Relaxed structures: YOI on PtO2

In the stack, the two sheets are strained by up to about 3% to share a cell.

The stack (I16O46Pt15Y16), relaxed in r2SCAN+rVV10:
93
Lattice="11.1628 0 0 -0.2176 11.1607 0 0 0 25.0727" pbc="T T F"
O 6.456 0.238 6.984
O 3.456 0.985 6.982
O 0.47 1.73 6.989
O 8.644 2.469 6.984
O 5.645 3.222 6.98
O 2.66 3.96 6.99
O 10.833 4.701 6.986
O 7.838 5.454 6.982
O 4.848 6.192 6.99
O 1.861 6.933 6.987
O 10.029 7.682 6.983
O 7.036 8.425 6.989
O 4.05 9.166 6.986
O 1.054 9.912 6.983
O 9.225 10.658 6.988
Pt 0 0 7.949
Pt 5.178 1.489 7.939
Pt 7.367 3.722 7.938
Pt 9.559 5.952 7.944
Pt 0.586 8.183 7.946
Pt 8.757 8.929 7.949
Pt 2.774 10.416 7.944
Pt 8.171 0.744 7.952
Pt 2.188 2.232 7.952
Pt 10.36 2.976 7.953
Pt 4.377 4.465 7.955
Pt 1.387 5.208 7.953
Pt 6.567 6.697 7.953
Pt 3.576 7.44 7.953
Pt 5.765 9.673 7.953
O 1.719 0.498 8.908
O 9.891 1.248 8.919
O 6.893 1.998 8.899
O 3.908 2.732 8.913
O 0.916 3.481 8.919
O 9.08 4.225 8.904
O 6.101 4.967 8.913
O 3.104 5.713 8.919
O 0.11 6.456 8.912
O 8.292 7.2 8.909
O 5.293 7.945 8.919
O 2.303 8.692 8.912
O 10.479 9.429 8.905
O 7.483 10.176 8.919
O 4.492 10.928 8.905
I 1.679 1.574 12.097
I 7.265 1.559 12.108
I 4.415 4.357 12.09
I 10.006 4.358 12.099
I 1.572 7.145 12.088
I 7.144 7.145 12.096
I 4.304 9.926 12.097
I 9.88 9.942 12.103
Y 4.468 1.565 13.999
Y 10.05 1.564 13.999
Y 1.623 4.355 13.997
Y 7.205 4.356 13.999
Y 4.36 7.146 13.997
Y 9.942 7.145 13.998
Y 1.516 9.935 13.998
Y 7.097 9.936 13.999
O 0.31 0.17 15.067
O 3.101 0.17 15.086
O 5.89 0.17 15.067
O 8.682 0.17 15.089
O 0.256 2.96 15.088
O 3.046 2.96 15.068
O 5.837 2.96 15.086
O 8.627 2.961 15.067
O 5.782 5.75 15.068
O 0.201 5.751 15.068
O 2.992 5.75 15.086
O 8.573 5.75 15.086
O 0.147 8.54 15.085
O 2.937 8.54 15.068
O 5.728 8.54 15.087
O 8.519 8.54 15.067
Y 1.678 1.565 16.157
Y 7.26 1.565 16.156
Y 4.414 4.355 16.157
Y 9.996 4.355 16.157
Y 1.57 7.145 16.157
Y 7.151 7.145 16.157
Y 4.306 9.935 16.157
Y 9.887 9.935 16.156
I 4.469 1.565 18.06
I 10.051 1.565 18.061
I 1.624 4.355 18.061
I 7.206 4.355 18.06
I 4.361 7.145 18.061
I 9.942 7.145 18.06
I 1.515 9.935 18.06
I 7.097 9.935 18.061
